Relaxed structures from a DFT study of CH adsorbed on Al-terminated γ-TiAl(110)

They can include metastable forms and reference structures, such as a clean host or a free molecule. Learned potentials proposed many of the starting structures, and made any amorphous part.

A slab (Al48CHTi36), relaxed in rev-vdW-DF2 with the first 48 atoms held:
86
Lattice="12.1905 0 0 -4.0635 11.2331 0 0 0 22.5" pbc="T T F"
Al 0 1.404 6
Al 4.064 1.404 6
Al 8.127 1.404 6
Al 0 4.212 6
Al 4.064 4.212 6
Al 8.127 4.212 6
Al 0 7.021 6
Al 4.064 7.021 6
Al 8.127 7.021 6
Al 0 9.829 6
Al 4.064 9.829 6
Al 8.127 9.829 6
Ti 2.032 0 7.404
Ti 6.095 0 7.404
Ti 10.159 0 7.404
Ti 2.032 2.808 7.404
Ti 6.095 2.808 7.404
Ti 10.159 2.808 7.404
Ti -2.032 5.617 7.404
Ti 2.032 5.617 7.404
Ti 6.095 5.617 7.404
Ti -2.032 8.425 7.404
Ti 2.032 8.425 7.404
Ti 6.095 8.425 7.404
Al 0 1.404 8.808
Al 4.064 1.404 8.808
Al 8.127 1.404 8.808
Al 0 4.212 8.808
Al 4.064 4.212 8.808
Al 8.127 4.212 8.808
Al 0 7.021 8.808
Al 4.064 7.021 8.808
Al 8.127 7.021 8.808
Al 0 9.829 8.808
Al 4.064 9.829 8.808
Al 8.127 9.829 8.808
Ti 2.032 0 10.212
Ti 6.095 0 10.212
Ti 10.159 0 10.212
Ti 2.032 2.808 10.212
Ti 6.095 2.808 10.212
Ti 10.159 2.808 10.212
Ti -2.032 5.617 10.212
Ti 2.032 5.617 10.212
Ti 6.095 5.617 10.212
Ti -2.032 8.425 10.212
Ti 2.032 8.425 10.212
Ti 6.095 8.425 10.212
Al 0.001 1.405 11.629
Al 4.063 1.4 11.631
Al 8.128 1.417 11.638
Al -0.004 4.214 11.631
Al 4.068 4.211 11.631
Al 8.127 4.212 11.649
Al 0.001 7.025 11.631
Al 4.062 7.019 11.63
Al 8.126 7.007 11.638
Al 0 9.829 11.636
Al 4.066 9.826 11.629
Al 8.124 9.831 11.629
Ti 2.022 0.002 13.044
Ti 6.12 0.005 13.04
Ti 10.146 0.011 13.034
Ti -2.056 8.419 13.04
Ti 2.042 8.421 13.045
Ti 6.108 8.413 13.034
Ti 2.032 2.817 13.065
Ti 6.069 2.807 13.073
Ti 10.185 2.812 13.073
Ti -2.006 5.617 13.073
Ti 2.031 5.605 13.071
Ti 6.069 5.612 13.073
Al 4.083 1.365 14.349
Al -0.022 7.06 14.35
Al -0.022 1.375 14.352
Al 8.131 1.415 14.36
Al -0.02 4.215 14.426
Al 4.084 4.208 14.426
Al 8.127 4.212 14.36
Al 8.123 7.009 14.36
Al 4.087 7.05 14.352
Al 0.001 9.829 14.356
Al 4.07 9.829 14.363
Al 8.12 9.828 14.362
C 2.031 4.215 14.698
H 2.031 4.205 15.804

A slab (Al48CHTi36), relaxed in rev-vdW-DF2 with the first 48 atoms held:
86
Lattice="12.1905 0 0 -4.0635 11.2331 0 0 0 22.5" pbc="T T F"
Al 0 1.404 6
Al 4.064 1.404 6
Al 8.127 1.404 6
Al 0 4.212 6
Al 4.064 4.212 6
Al 8.127 4.212 6
Al 0 7.021 6
Al 4.064 7.021 6
Al 8.127 7.021 6
Al 0 9.829 6
Al 4.064 9.829 6
Al 8.127 9.829 6
Ti 2.032 0 7.404
Ti 6.095 0 7.404
Ti 10.159 0 7.404
Ti 2.032 2.808 7.404
Ti 6.095 2.808 7.404
Ti 10.159 2.808 7.404
Ti -2.032 5.617 7.404
Ti 2.032 5.617 7.404
Ti 6.095 5.617 7.404
Ti -2.032 8.425 7.404
Ti 2.032 8.425 7.404
Ti 6.095 8.425 7.404
Al 0 1.404 8.808
Al 4.064 1.404 8.808
Al 8.127 1.404 8.808
Al 0 4.212 8.808
Al 4.064 4.212 8.808
Al 8.127 4.212 8.808
Al 0 7.021 8.808
Al 4.064 7.021 8.808
Al 8.127 7.021 8.808
Al 0 9.829 8.808
Al 4.064 9.829 8.808
Al 8.127 9.829 8.808
Ti 2.032 0 10.212
Ti 6.095 0 10.212
Ti 10.159 0 10.212
Ti 2.032 2.808 10.212
Ti 6.095 2.808 10.212
Ti 10.159 2.808 10.212
Ti -2.032 5.617 10.212
Ti 2.032 5.617 10.212
Ti 6.095 5.617 10.212
Ti -2.032 8.425 10.212
Ti 2.032 8.425 10.212
Ti 6.095 8.425 10.212
Al -0.001 1.399 11.631
Al 4.065 1.417 11.638
Al 8.128 1.405 11.629
Al 0.005 4.21 11.631
Al 4.064 4.212 11.649
Al 8.122 4.213 11.631
Al 0 7.019 11.629
Al 4.062 7.007 11.638
Al 8.127 7.025 11.631
Al 0.003 9.827 11.629
Al 4.061 9.831 11.629
Al 8.127 9.829 11.636
Ti 2.057 0.006 13.04
Ti 6.082 0.011 13.035
Ti 10.148 0.003 13.045
Ti -2.021 8.422 13.043
Ti 2.045 8.413 13.034
Ti 6.07 8.419 13.04
Ti 2.006 2.807 13.072
Ti 6.121 2.812 13.073
Ti 10.159 2.819 13.071
Ti 2.005 5.612 13.073
Ti 6.122 5.618 13.074
Ti 10.158 5.606 13.064
Al 0.021 1.364 14.349
Al 8.108 7.059 14.349
Al 4.068 1.415 14.36
Al 8.103 1.374 14.352
Al 0.02 4.208 14.426
Al 4.063 4.212 14.36
Al 8.107 4.216 14.426
Al 0.022 7.05 14.352
Al 4.059 7.008 14.36
Al 0.007 9.829 14.362
Al 4.057 9.828 14.363
Al 8.127 9.828 14.355
C 10.158 4.209 14.698
H 10.159 4.215 15.804
